Relaxed crystal structures

YBiO4 (P4/nbm), relaxed in r2SCAN:
{"group": "P4/nbm", "origin": 2, "cell": {"a": 5.486, "c": 5.224}, "sites": [["Y", "2a", 0.25, 0.25, 0], ["Bi", "2d", 0.75, 0.25, 0.5], ["O", "8m", 0.05, 0.95, 0.2477]]}

YBiO4 (P21/c), relaxed in r2SCAN:
{"group": "P2_1/c", "cell": {"a": 5.261, "b": 7.674, "c": 7.784, "beta": 92.19}, "sites": [["Y", "4e", 0.011, 0.2443, -0.0002], ["Bi", "4e", 0.4999, 0.0213, 0.2626], ["O", "4e", 0.2526, 0.993, 0.4598], ["O", "4e", 0.2485, -0.0063, 0.0596], ["O", "4e", 0.7991, 0.1842, 0.2451], ["O", "4e", 0.2914, 0.2907, 0.256]]}

Bi2O2(C4O4) (C2/m), relaxed in r2SCAN:
{"group": "C2/m", "cell": {"a": 9.953, "b": 7.918, "c": 4.322, "beta": 96.53}, "sites": [["Bi", "4i", 0.1412, 0, 0.2959], ["C", "8j", 0.0565, 0.4074, 0.1248], ["O", "4i", 0.0724, 0, 0.7684], ["O", "8j", 0.1303, 0.305, 0.2856]]}

Bi2O2(SO3) (Aem2), relaxed in r2SCAN:
{"group": "Aem2", "cell": {"a": 11.379, "b": 16.179, "c": 5.493}, "sites": [["Bi", "8d", 0.1099, 0.0855, 0], ["Bi", "4c", 0.1187, 0.25, 0.4568], ["Bi", "4c", 0.3754, 0.25, 1.0115], ["S", "8d", 0.3441, 0.0935, 0.5168], ["O", "8d", 0.2215, 0.0716, 0.4164], ["O", "8d", 0.3082, 0.1527, 0.7292], ["O", "8d", 0.4018, 0.15, 0.3279], ["O", "4c", 0.1983, 0.25, 0.0875], ["O", "4a", 0, 0, 0.2246], ["O", "8d", 1.0058, 0.1633, 0.2609]]}

Bi2O2(SO3) (Pc), relaxed in r2SCAN:
{"group": "Pc", "cell": {"a": 8.595, "b": 11.486, "c": 5.473, "beta": 108.47}, "sites": [["Bi", "2a", 0, 0.1052, 0], ["Bi", "2a", 0.3292, 0.1189, 0.6365], ["Bi", "2a", 0.3629, 0.3748, 0.2099], ["Bi", "2a", 0.6544, 0.1116, 0.3508], ["S", "2a", 0.0561, 0.3433, 0.5679], ["S", "2a", 0.6679, 0.3422, 0.8604], ["O", "2a", 0.0355, 0.2174, 0.4636], ["O", "2a", 0.1329, 0.322, 0.8617], ["O", "2a", 0.1669, 0.0059, 0.3467], ["O", "2a", 0.1977, 0.3946, 0.4864], ["O", "2a", 0.3746, 0.1984, 0.2903], ["O", "2a", 0.512, 0.0057, 0.5389], ["O", "2a", 0.5308, 0.3053, 0.9771], ["O", "2a", 0.5771, 0.4042, 0.6086], ["O", "2a", 0.7174, 0.2217, 0.7844], ["O", "2a", 0.8397, 0.0014, 0.6544]]}
